Relaxed surfaces of MgCa2Mn2C5N10 (C2/m)

Miller indices refer to the conventional cell with roughly a = 29.7 Å, b = 3.5 Å, c = 5.2 Å, beta = 112.2°. A slab's termination, or an adsorbate's site, needn't be the most stable one. Unless it was free, the lattice is the bulk crystal's, which may come from another functional.

A (51-1) slab (40 C, 16 Ca, 8 Mg, 16 Mn and 80 N atoms), relaxed in r2SCAN:
160
Lattice="12.4731 0 0 2.9949 14.4247 0 0 0 24.3633" pbc="T T F"
N 2.404 5.607 7.503
N 8.64 5.607 7.503
N 4.34 2.348 7.625
N 10.576 2.348 7.625
N 6.506 8.799 7.845
N 12.742 8.799 7.846
Ca 2.16 3.232 7.881
C 5.213 3.155 7.891
Ca 8.397 3.232 7.881
C 11.449 3.155 7.89
C 3.254 6.391 7.884
Ca 6.415 6.402 7.896
C 9.491 6.391 7.884
Ca 12.652 6.402 7.896
N 9.021 14.08 7.896
N 15.258 14.08 7.896
N 4.608 11.476 7.986
N 10.844 11.476 7.986
C 0.819 0.257 8.143
C 7.055 0.257 8.144
N 6.092 3.981 8.172
N 12.328 3.981 8.171
C 7.516 9.365 8.209
C 13.753 9.365 8.21
Mn 4.016 0.325 8.271
Mn 10.252 0.325 8.271
N 4.129 7.171 8.286
N 10.366 7.171 8.286
Mn 4.449 9.356 8.316
Mn 10.686 9.356 8.316
C 5.651 12.027 8.278
C 11.888 12.027 8.279
N 1.853 0.876 8.427
N 8.089 0.876 8.428
Mg 2.589 12.057 8.435
Mg 8.825 12.056 8.435
N 2.31 9.936 8.603
N 8.546 9.936 8.602
N 6.707 12.584 8.608
N 12.943 12.585 8.609
N 2.339 3.276 10.269
N 8.576 3.276 10.269
N 6.637 6.406 10.284
N 12.873 6.406 10.284
N 4.109 0.494 10.455
N 10.345 0.494 10.455
N 4.586 9.483 10.512
N 10.823 9.483 10.512
N 2.696 12.229 10.576
N 8.933 12.229 10.576
Mn 2 1.123 10.738
Mn 8.236 1.123 10.738
C 3.201 4.009 10.74
Ca 6.324 4.03 10.658
C 9.437 4.009 10.74
Ca 12.56 4.03 10.658
Ca 4.342 7.103 10.744
Ca 10.578 7.103 10.744
C 5.117 1.089 10.827
C 11.354 1.089 10.827
C 7.482 7.14 10.783
C 13.719 7.14 10.783
Mn 2.426 10.028 10.901
Mn 8.663 10.028 10.901
C 5.58 10.072 10.927
C 11.816 10.072 10.927
C 3.727 12.799 10.916
Mg 6.83 12.785 10.879
C 9.963 12.799 10.916
Mg 13.066 12.785 10.879
N 6.122 1.682 11.195
N 12.359 1.682 11.194
N 4.063 4.745 11.203
N 10.3 4.745 11.203
N 2.098 7.866 11.283
N 8.334 7.865 11.283
N 6.572 10.661 11.339
N 12.809 10.661 11.339
N 4.755 13.37 11.256
N 10.991 13.37 11.256
N 2.211 1.311 13.024
N 8.447 1.31 13.025
N 6.686 4.106 13.081
N 12.922 4.106 13.08
N 7.024 13.026 13.107
N 13.26 13.026 13.107
N 4.72 7.227 13.161
N 10.957 7.227 13.161
N 2.661 10.289 13.169
N 8.898 10.289 13.169
C 3.204 1.9 13.437
C 9.44 1.9 13.437
C 8.052 13.597 13.447
C 14.288 13.597 13.447
Mn 6.357 1.943 13.463
Mn 12.594 1.943 13.463
C 3.666 10.883 13.536
C 9.903 10.883 13.536
Mg 4.949 13.611 13.485
Mg 11.185 13.611 13.484
C 1.301 4.832 13.58
C 7.538 4.832 13.58
Ca 4.442 4.868 13.619
Ca 10.678 4.868 13.619
C 5.583 7.962 13.623
C 11.819 7.962 13.623
Mn 6.784 10.849 13.626
Mn 13.02 10.849 13.625
Ca 2.46 7.941 13.705
Ca 8.696 7.941 13.705
N 9.082 14.167 13.788
N 15.319 14.167 13.788
N 4.197 2.488 13.852
N 10.434 2.488 13.851
N 4.675 11.477 13.908
N 10.911 11.477 13.908
N 2.147 5.566 14.079
N 8.383 5.566 14.079
N 6.444 8.696 14.095
N 12.681 8.696 14.094
N 6.474 2.035 15.761
N 12.71 2.036 15.761
N 5.071 13.812 15.755
N 11.308 13.812 15.755
N 6.931 11.096 15.936
N 13.167 11.096 15.936
Mg 9.19 14.34 15.929
Mg 15.426 14.34 15.929
Mn 4.335 2.615 16.047
Mn 10.571 2.615 16.047
N 4.654 4.8 16.077
N 10.891 4.8 16.077
Mn 4.768 11.646 16.093
Mn 11.004 11.646 16.092
C 6.127 14.369 16.085
C 12.364 14.369 16.085
C 1.267 2.607 16.154
C 7.503 2.606 16.154
N 2.691 7.99 16.191
N 8.928 7.99 16.192
C 7.965 11.714 16.22
C 14.201 11.715 16.22
N 4.176 0.496 16.378
N 10.412 0.496 16.377
N 2.278 3.173 16.518
N 8.514 3.173 16.518
Ca 2.368 5.569 16.467
C 5.53 5.581 16.479
Ca 8.605 5.569 16.467
C 11.766 5.581 16.479
Ca 6.623 8.74 16.483
Ca 12.86 8.74 16.482
C 3.571 8.817 16.473
C 9.807 8.817 16.473
N 2.757 12.316 16.468
N 8.994 12.316 16.468
N 4.444 9.623 16.738
N 10.681 9.624 16.739
N 6.38 6.365 16.86
N 12.616 6.365 16.86

A (100) slab (10 C, 4 Ca, 2 Mg, 4 Mn and 20 N atoms), relaxed in r2SCAN with the first 10 atoms held:
40
Lattice="3.469 0 0 0 10.3655 0 0 0 27.0726" pbc="T T F"
N 0 4.624 12.642
N 0 9.807 12.642
C 0 0.593 13.065
Mn 1.734 3.222 13.078
C 0 5.775 13.065
Mn 1.734 8.405 13.078
N 0 1.738 13.489
N 0 6.921 13.489
N 1.734 3.624 15.269
N 1.734 8.807 15.269
N 0 1.763 7.701
N 0 6.946 7.701
Mn 1.734 0.432 8.04
C 0 2.954 7.961
Mn 1.734 5.615 8.04
C 0 8.137 7.961
N 0 4.162 8.26
N 0 9.345 8.26
N 1.734 0.578 10.209
N 1.734 5.761 10.209
C 1.734 1.761 10.535
Mg 0 4.351 10.486
C 1.734 6.944 10.535
Mg 0 9.534 10.486
N 1.734 2.943 10.86
N 1.734 8.126 10.86
Ca 0 2.115 15.917
C 1.734 4.682 15.883
Ca 0 7.297 15.917
C 1.734 9.865 15.883
N 1.734 0.553 16.505
N 1.734 5.736 16.506
N 0 2.5 18.367
N 0 7.683 18.367
Ca 1.734 0.933 18.873
C 0 3.6 18.934
Ca 1.734 6.115 18.873
C 0 8.783 18.934
N 0 4.678 19.495
N 0 9.861 19.495

A (100) slab (10 C, 4 Ca, 2 Mg, 4 Mn and 20 N atoms), relaxed in r2SCAN with the first 10 atoms held:
40
Lattice="3.469 0 0 0 10.3655 0 0 0 27.0794" pbc="T T F"
N 0 4.042 12.649
N 0 9.225 12.649
Ca 1.734 2.513 13.276
C 0 5.092 13.273
Ca 1.734 7.695 13.276
C 0 10.274 13.273
N 0 0.953 13.905
N 0 6.136 13.905
N 1.734 2.976 15.686
N 1.734 8.158 15.686
N 0 1.041 7.64
N 0 6.224 7.64
C 0 2.236 7.873
C 0 7.418 7.873
Mg 1.734 4.896 8.002
Mg 1.734 10.079 8.002
N 0 3.45 8.145
N 0 8.633 8.145
N 1.734 5.039 10.116
N 1.734 10.221 10.116
Mn 0 3.648 10.445
Mn 0 8.83 10.445
C 1.734 1.03 10.481
C 1.734 6.213 10.481
N 1.734 2.2 10.844
N 1.734 7.383 10.844
Ca 0 1.454 16.345
C 1.734 4.046 16.273
Ca 0 6.637 16.345
C 1.734 9.229 16.273
N 1.734 5.115 16.868
N 1.734 10.297 16.868
N 0 1.621 18.861
N 0 6.804 18.861
Mn 1.734 0.145 19.029
Mn 1.734 5.328 19.029
C 0 2.83 19.141
C 0 8.013 19.141
N 0 4.028 19.382
N 0 9.211 19.382

A (100) slab (10 C, 4 Ca, 2 Mg, 4 Mn and 20 N atoms), relaxed in r2SCAN:
40
Lattice="3.469 0 0 0 10.3655 0 0 0 27.0707" pbc="T T F"
N 0 3.368 7.639
N 0 8.551 7.64
Ca 1.734 1.919 8.244
C 0 4.451 8.188
Ca 1.734 7.102 8.244
C 0 9.634 8.188
N 0 0.377 8.738
N 0 5.56 8.738
N 1.734 2.175 10.611
N 1.734 7.358 10.611
Mn 0 0.706 10.954
C 1.734 3.339 10.997
Mn 0 5.889 10.954
C 1.734 8.521 10.997
N 1.734 4.506 11.383
N 1.734 9.689 11.382
N 0 1 13.173
N 0 6.183 13.173
C 0 2.173 13.535
Mg 1.734 4.765 13.535
C 0 7.356 13.535
Mg 1.734 9.947 13.535
N 0 3.347 13.898
N 0 8.53 13.898
N 1.734 5.023 15.688
N 1.734 10.206 15.688
C 1.734 1.008 16.074
Mn 0 3.641 16.117
C 1.734 6.191 16.074
Mn 0 8.823 16.117
N 1.734 2.172 16.46
N 1.734 7.354 16.46
N 0 3.97 18.333
N 0 9.152 18.333
Ca 1.734 2.428 18.826
Ca 1.734 7.61 18.826
C 0 5.078 18.883
C 0 10.261 18.883
N 0 0.978 19.431
N 0 6.161 19.431

A (51-1) slab (60 C, 24 Ca, 12 Mg, 24 Mn and 120 N atoms), relaxed in r2SCAN with the first 80 atoms held:
240
Lattice="12.4731 0 0 2.9949 14.4247 0 0 0 29.8921" pbc="T T F"
N 2.785 10.334 13.039
N 9.022 10.334 13.039
N 7.073 13.069 13.046
N 13.309 13.069 13.046
N 2.16 1.28 13.104
N 8.397 1.28 13.104
N 6.601 4.05 13.208
N 12.837 4.05 13.208
N 4.75 7.204 13.159
N 10.986 7.204 13.159
Ca 2.489 7.969 13.532
C 5.617 7.975 13.537
Ca 8.725 7.969 13.532
C 11.854 7.975 13.537
C 3.737 10.922 13.53
Mn 6.824 10.903 13.513
C 9.974 10.922 13.53
Mn 13.06 10.903 13.513
C 3.117 1.868 13.598
Mn 6.267 1.886 13.615
C 9.353 1.868 13.598
Mn 12.503 1.886 13.615
C 1.237 4.815 13.591
Ca 4.365 4.82 13.596
C 7.473 4.815 13.591
Ca 10.602 4.82 13.596
Mg 4.924 13.607 13.564
C 8.043 13.607 13.564
Mg 11.161 13.607 13.564
C 14.279 13.607 13.564
N 6.49 8.739 13.92
N 12.726 8.739 13.92
N 2.104 5.585 13.968
N 8.341 5.585 13.968
N 4.694 11.509 14.024
N 10.93 11.509 14.024
N 4.069 2.455 14.089
N 10.305 2.455 14.089
N 9.013 14.145 14.082
N 15.249 14.145 14.082
N 7.092 11.152 15.803
N 13.329 11.152 15.803
N 5.143 13.886 15.811
N 11.38 13.886 15.811
N 6.467 2.098 15.869
N 12.704 2.098 15.869
N 2.82 8.022 15.924
N 9.057 8.022 15.924
N 4.671 4.868 15.972
N 10.908 4.868 15.972
Mg 0 0 16.328
C 3.118 0 16.328
Mg 6.237 0 16.328
C 9.355 0 16.328
C 3.688 8.792 16.302
Ca 6.796 8.787 16.296
C 9.924 8.792 16.302
Ca 13.032 8.787 16.296
Mn 4.894 11.721 16.277
C 8.044 11.739 16.294
Mn 11.131 11.721 16.277
C 14.281 11.739 16.294
C 1.187 2.685 16.363
Mn 4.337 2.704 16.379
C 7.424 2.685 16.363
Mn 10.574 2.704 16.379
Ca 2.435 5.638 16.361
C 5.544 5.632 16.355
Ca 8.672 5.638 16.361
C 11.78 5.632 16.355
N 6.411 6.403 16.733
N 12.648 6.403 16.733
N 4.56 9.557 16.684
N 10.797 9.557 16.684
N 4.088 0.538 16.846
N 10.325 0.538 16.846
N 2.764 12.327 16.788
N 9.001 12.327 16.788
N 2.139 3.273 16.853
N 8.376 3.273 16.853
N 2.408 5.587 7.519
N 8.645 5.587 7.518
N 4.309 2.36 7.657
N 10.545 2.359 7.657
N 6.523 8.78 7.811
N 12.759 8.78 7.811
Ca 2.134 3.222 7.931
C 5.19 3.155 7.931
Ca 8.371 3.222 7.931
C 11.426 3.155 7.93
C 3.263 6.378 7.874
Ca 6.423 6.379 7.891
C 9.5 6.378 7.873
Ca 12.659 6.379 7.891
N 4.606 11.484 7.932
N 10.842 11.483 7.932
N 8.99 14.106 7.876
N 15.227 14.106 7.876
C 0.783 0.273 8.167
C 7.02 0.273 8.168
N 6.077 3.969 8.222
N 12.313 3.969 8.221
C 7.528 9.365 8.16
C 13.765 9.365 8.161
Mn 3.983 0.342 8.294
Mn 10.219 0.342 8.294
N 4.144 7.165 8.251
N 10.381 7.164 8.251
Mn 4.462 9.356 8.258
Mn 10.699 9.356 8.258
C 5.637 12.043 8.251
C 11.874 12.043 8.251
Mg 2.579 12.077 8.386
Mg 8.816 12.077 8.386
N 1.811 0.88 8.493
N 8.048 0.88 8.494
N 2.317 9.955 8.538
N 8.553 9.954 8.538
N 6.683 12.605 8.605
N 12.92 12.606 8.605
N 2.302 3.256 10.331
N 8.539 3.256 10.332
N 6.657 6.37 10.285
N 12.893 6.37 10.284
N 4.631 9.478 10.445
N 10.867 9.478 10.445
N 4.069 0.515 10.469
N 10.305 0.515 10.469
N 2.697 12.252 10.511
N 8.934 12.252 10.511
Ca 6.309 4.002 10.726
Ca 12.546 4.002 10.726
Ca 4.382 7.096 10.709
C 7.512 7.134 10.716
Ca 10.619 7.096 10.709
C 13.749 7.134 10.716
Mn 1.961 1.116 10.834
Mn 8.197 1.116 10.834
C 3.179 3.996 10.76
C 9.416 3.996 10.76
Mn 2.466 10.06 10.824
Mn 8.703 10.059 10.824
C 5.066 1.086 10.903
C 11.303 1.086 10.903
C 5.607 10.083 10.873
C 11.844 10.083 10.873
C 3.708 12.808 10.924
Mg 6.824 12.813 10.869
C 9.944 12.808 10.924
Mg 13.06 12.813 10.87
N 2.139 7.889 11.146
N 8.375 7.889 11.146
N 4.057 4.738 11.18
N 10.294 4.738 11.18
N 6.06 1.657 11.332
N 12.297 1.657 11.332
N 6.585 10.688 11.298
N 12.822 10.688 11.298
N 4.717 13.365 11.338
N 10.954 13.365 11.338
N 0.207 0.242 18.554
N 6.444 0.242 18.554
N 4.575 2.919 18.594
N 10.812 2.919 18.594
N 5.101 11.95 18.56
N 11.337 11.95 18.56
N 2.785 5.718 18.746
N 9.022 5.718 18.746
N 7.104 8.869 18.712
N 13.34 8.869 18.712
C 1.217 0.799 18.968
Mg 4.337 0.794 19.022
C 7.453 0.799 18.968
Mg 10.573 0.794 19.023
C 5.554 3.524 19.019
C 11.79 3.524 19.019
C 6.095 12.521 18.989
C 12.331 12.521 18.989
Mn 2.458 3.547 19.068
Mn 8.695 3.548 19.068
C 7.982 9.611 19.132
C 14.218 9.611 19.132
Mn 2.964 12.491 19.058
Mn 9.2 12.491 19.058
C 3.649 6.473 19.177
Ca 6.779 6.511 19.183
C 9.885 6.473 19.176
Ca 13.015 6.511 19.184
Ca 4.851 9.605 19.166
Ca 11.088 9.605 19.166
N 2.227 1.355 19.381
N 8.463 1.355 19.381
N 6.53 4.129 19.447
N 12.767 4.129 19.447
N 7.092 13.092 19.423
N 13.329 13.092 19.423
N 4.504 7.237 19.608
N 10.741 7.237 19.608
N 2.622 10.351 19.561
N 8.859 10.351 19.561
N 4.478 1.001 21.287
N 10.715 1.002 21.287
N 2.608 3.652 21.354
N 8.844 3.653 21.355
N 3.113 12.727 21.399
N 9.35 12.727 21.398
Mg 2.345 1.53 21.506
Mg 8.582 1.53 21.506
C 5.523 1.564 21.641
C 11.76 1.564 21.642
Mn 6.699 4.251 21.634
Mn 12.935 4.251 21.635
N 7.017 6.443 21.641
N 13.254 6.442 21.641
Mn 7.178 13.265 21.598
Mn 13.415 13.265 21.598
C 3.633 4.242 21.731
C 9.87 4.242 21.732
N 5.084 9.638 21.671
N 11.321 9.638 21.67
C 4.141 13.334 21.725
C 10.378 13.334 21.724
N 6.555 2.123 21.96
N 12.792 2.123 21.96
C 1.661 7.229 22.019
Ca 4.738 7.228 22.001
C 7.898 7.229 22.019
Ca 10.975 7.228 22.001
Ca 2.79 10.385 21.961
Ca 9.027 10.385 21.961
C 5.972 10.452 21.962
C 12.208 10.452 21.961
N 5.166 13.926 22.016
N 11.402 13.926 22.016
N 4.638 4.827 22.081
N 10.875 4.827 22.081
N 6.852 11.248 22.235
N 13.089 11.247 22.235
N 2.516 8.02 22.374
N 8.753 8.02 22.374
